Relaxed surfaces of Al2SiS (I-42d)

Miller indices refer to the conventional cell with roughly a = 5.5 Å, c = 11.1 Å. A slab's termination, or an adsorbate's site, needn't be the most stable one. Unless it was free, the lattice is the bulk crystal's, which may come from another functional.

A (110) slab with CO added as an adsorbate (8 Al, 1 C, 1 O, 4 S and 4 Si atoms), relaxed in r2SCAN with the first 8 atoms held:
18
Lattice="6.8623 0 0 -2.3828 6.4353 0 0 0 19.8254" pbc="T T F"
Si 2.363 3.193 5.323
S 6.735 0.081 5.709
Al 2.324 5.427 6.213
Al 0.36 2.278 6.274
Al 3.274 2.477 7.446
S 5.591 3.289 7.649
Al -1.371 5.703 7.606
Si 3.265 0.078 7.76
S 2.393 3.193 9.517
Si 6.635 0.076 9.712
Al 0.018 2.485 9.663
Al 1.94 5.523 9.716
O 0.551 5.119 10.906
C -0.243 3.906 10.954
Al 3.553 2.525 11.454
Al -0.911 6.153 11.452
Si 5.371 3.919 12.246
S 2.403 1.271 12.76

A (110) slab with CO added as an adsorbate (8 Al, 1 C, 1 O, 4 S and 4 Si atoms), relaxed in r2SCAN with the first 8 atoms held:
18
Lattice="6.8623 0 0 -2.3828 6.4353 0 0 0 19.8254" pbc="T T F"
Si 2.363 3.193 5.323
S 6.735 0.081 5.709
Al 2.324 5.427 6.213
Al 0.36 2.278 6.274
Al 3.274 2.477 7.446
S 5.591 3.289 7.649
Al -1.371 5.703 7.606
Si 3.265 0.078 7.76
Si 6.718 0.085 9.579
S 2.171 3.296 9.642
Al 2.076 5.724 9.711
Al -0.167 2.499 9.826
Al -1.095 5.423 11.131
Al 3.638 2.335 11.226
S 3.32 0.062 11.624
Si -1.065 3.178 11.973
C 2.618 3.014 12.932
O 2.37 3.508 13.916

A (110) slab (8 Al, 4 S and 4 Si atoms), relaxed in r2SCAN with the first 8 atoms held:
16
Lattice="6.8623 0 0 -2.3828 6.4353 0 0 0 19.8254" pbc="T T F"
Si 2.363 3.193 5.323
S 6.735 0.081 5.709
Al 2.324 5.427 6.213
Al 0.36 2.278 6.274
Al 3.274 2.477 7.446
S 5.591 3.289 7.649
Al -1.371 5.703 7.606
Si 3.265 0.078 7.76
Si 6.7 0.08 9.566
S 2.161 3.293 9.676
Al 2.064 5.706 9.719
Al -0.156 2.48 9.879
Al 3.793 2.285 11.052
Al -1.101 5.432 11.113
S 3.307 0.087 11.615
Si -1.066 3.198 12.004
